Relaxed surfaces of Al2O (P-3m1)

Miller indices refer to the conventional cell with roughly a = 2.9 Å, c = 10.2 Å. A slab's termination, or an adsorbate's site, needn't be the most stable one. Unless it was free, the lattice is the bulk crystal's, which may come from another functional.

A (0001) slab (4 Al and 2 O atoms), relaxed in r2SCAN+rVV10 with the first 2 atoms held:
6
Lattice="2.8351 0 0 -1.4176 2.4553 0 0 0 22.0828" pbc="T T F"
O 1.418 0.818 11.226
Al 0 0 12.202
Al 0 0 6.839
Al 1.418 0.818 9.253
O 0 1.637 13.193
Al 0 1.637 15.11

A (10-10) slab (20 Al and 10 O atoms), relaxed in r2SCAN+rVV10:
30
Lattice="2.8351 0 0 0 10.4842 0 0 0 25.378" pbc="T T F"
Al 0 7.654 6.901
O 0 9.549 6.944
Al 1.418 5.276 7.786
Al 1.418 10.349 7.753
O 0 1.016 8.451
Al 0 2.933 8.616
Al 1.418 7.577 9.406
O 1.418 9.561 9.427
Al 0 0.051 10.217
Al 0 5.246 10.295
O 1.418 1.013 11.043
Al 1.418 2.948 11.069
Al 0 7.586 11.822
O 0 9.536 11.852
Al 1.418 0 12.689
Al 1.418 5.242 12.689
O 0 0.948 13.526
Al 0 2.899 13.556
Al 1.418 7.536 14.309
O 1.418 9.471 14.335
Al 0 5.238 15.083
Al 0 10.433 15.161
O 1.418 0.924 15.951
Al 1.418 2.908 15.972
Al 0 7.551 16.762
O 0 9.468 16.927
Al 1.418 0.135 17.625
Al 1.418 5.208 17.592
O 0 0.935 18.434
Al 0 2.83 18.477

A (01-11) slab (40 Al and 20 O atoms), relaxed in r2SCAN+rVV10:
60
Lattice="2.8351 0 0 0 21.5357 0 0 0 25.873" pbc="T T F"
Al 0 5.193 7.057
O 0 9.603 7.587
O 1.418 20.469 7.551
Al 1.418 18.615 7.843
Al 0 7.77 7.982
Al 1.418 10.573 8.207
Al 0 13.756 8.232
Al 0 21.431 8.173
Al 1.418 3.071 8.279
O 1.418 1.149 8.622
O 0 11.831 8.64
Al 0 16.588 9.172
Al 1.418 5.701 9.449
O 1.418 10.171 10.018
O 0 20.998 9.975
Al 0 19.072 10.394
Al 1.418 0.604 10.522
Al 1.418 8.272 10.453
Al 0 11.33 10.539
Al 1.418 14.369 10.616
Al 0 3.631 10.705
O 0 1.732 11.104
O 1.418 12.463 11.093
Al 1.418 16.981 11.69
Al 0 6.214 11.817
O 1.418 0 12.339
O 0 10.754 12.367
Al 1.418 19.619 12.739
Al 0 8.858 12.831
Al 0 1.12 12.936
Al 1.418 11.888 12.936
Al 0 14.917 13.042
Al 1.418 4.156 13.134
O 1.418 2.24 13.534
O 0 13.021 13.506
Al 0 17.561 14.056
Al 1.418 6.794 14.183
O 0 0.508 14.769
O 1.418 11.312 14.78
Al 0 20.144 15.168
Al 1.418 9.407 15.257
Al 0 12.445 15.334
Al 1.418 1.636 15.351
Al 1.418 15.504 15.42
Al 0 4.703 15.479
O 0 2.777 15.898
O 1.418 13.604 15.855
Al 1.418 18.074 16.423
Al 0 7.187 16.701
O 0 11.944 17.233
O 1.418 1.09 17.251
Al 0 10.019 17.641
Al 1.418 20.704 17.594
Al 0 2.344 17.7
Al 1.418 13.202 17.666
Al 0 16.005 17.891
Al 1.418 5.161 18.029
O 1.418 3.306 18.322
O 0 14.172 18.286
Al 0 18.582 18.816

A (01-12) slab (20 Al and 10 O atoms), relaxed in r2SCAN+rVV10:
30
Lattice="2.8351 0 0 0 11.5772 0 0 0 23.8092" pbc="T T F"
Al 1.418 2.965 6.952
O 1.418 10.328 7.129
Al 1.418 5.982 7.462
Al 0 11.409 7.541
O 1.418 1.148 7.706
Al 1.418 8.636 7.929
Al 0 4.063 9.138
O 0 11.388 9.393
Al 1.418 1.055 9.668
Al 0 6.866 9.745
O 0 2.275 9.985
Al 0 9.611 10.194
Al 1.418 5.075 11.415
O 1.418 0.858 11.578
Al 0 2.083 11.905
Al 1.418 7.871 11.905
O 1.418 3.308 12.231
Al 1.418 10.668 12.394
Al 0 6.132 13.615
O 0 1.891 13.824
Al 1.418 3.111 14.141
Al 0 8.877 14.064
O 0 4.355 14.416
Al 0 0.102 14.671
Al 1.418 7.107 15.88
O 1.418 3.018 16.103
Al 0 4.334 16.268
Al 1.418 9.761 16.347
O 1.418 5.415 16.68
Al 1.418 1.201 16.857
